Hexagonal AlTiN2H from first principles

This crystal was modelled from AlZrN2H (P-6m2; itself a randomly generated crystal) by replacing Zr by Ti.

GPAW relaxed the cell in PBEsol, with GPAW's PBE PAW data sets, plane waves to 850 eV, Gaussian smearing of 0.02 eV. A copy was also relaxed with the machine-learned potential PET-OMat-S+D3(BJ).

Computing times, on virtual CPUs of a shared server
Method | k-points | One run
PBEsol (GPAW) | 9×9×4 | 47 s on 2 CPUs
PET-OMat-S+D3(BJ) | n/a | under 1 s on 1 CPU
One run is the wall time to compute the 5-atom cell from scratch, at fixed geometry with those k-points, plus any analysis of its bands, orbitals and charges, which differs between methods.

The crystal is hexagonal (P-6m2). Its primitive cell in JSON:
{"lattice_angstrom": [[3.0446, 0.0, 0.0], [-1.5223, 2.6367, 0.0], [0.0, 0.0, 5.9851]], "species": ["H", "N", "N", "Al", "Ti"], "fractional": [[0.6667, 0.3333, 0.0], [0.3333, 0.6667, 0.3075], [0.3333, 0.6667, 0.6925], [0.3333, 0.6667, 0.0], [0.6667, 0.3333, 0.5]]}

Ti has 6 N at 2.10 Å; Al has 3 H at 1.76 and 2 N at 1.84 Å.

Property | PBEsol | PET-OMat-S+D3(BJ)
Formation energy (eV/atom) | −0.660 | −0.730
Volume per atom (Å³) | 9.61 | 9.54
Highest TO phonon at Γ (cm⁻¹) | 1402 | 1416

It has no band gap in PBEsol.

At 0 K, PET-OMat-S+D3(BJ) finds no imaginary vibration in a supercell of 20 atoms.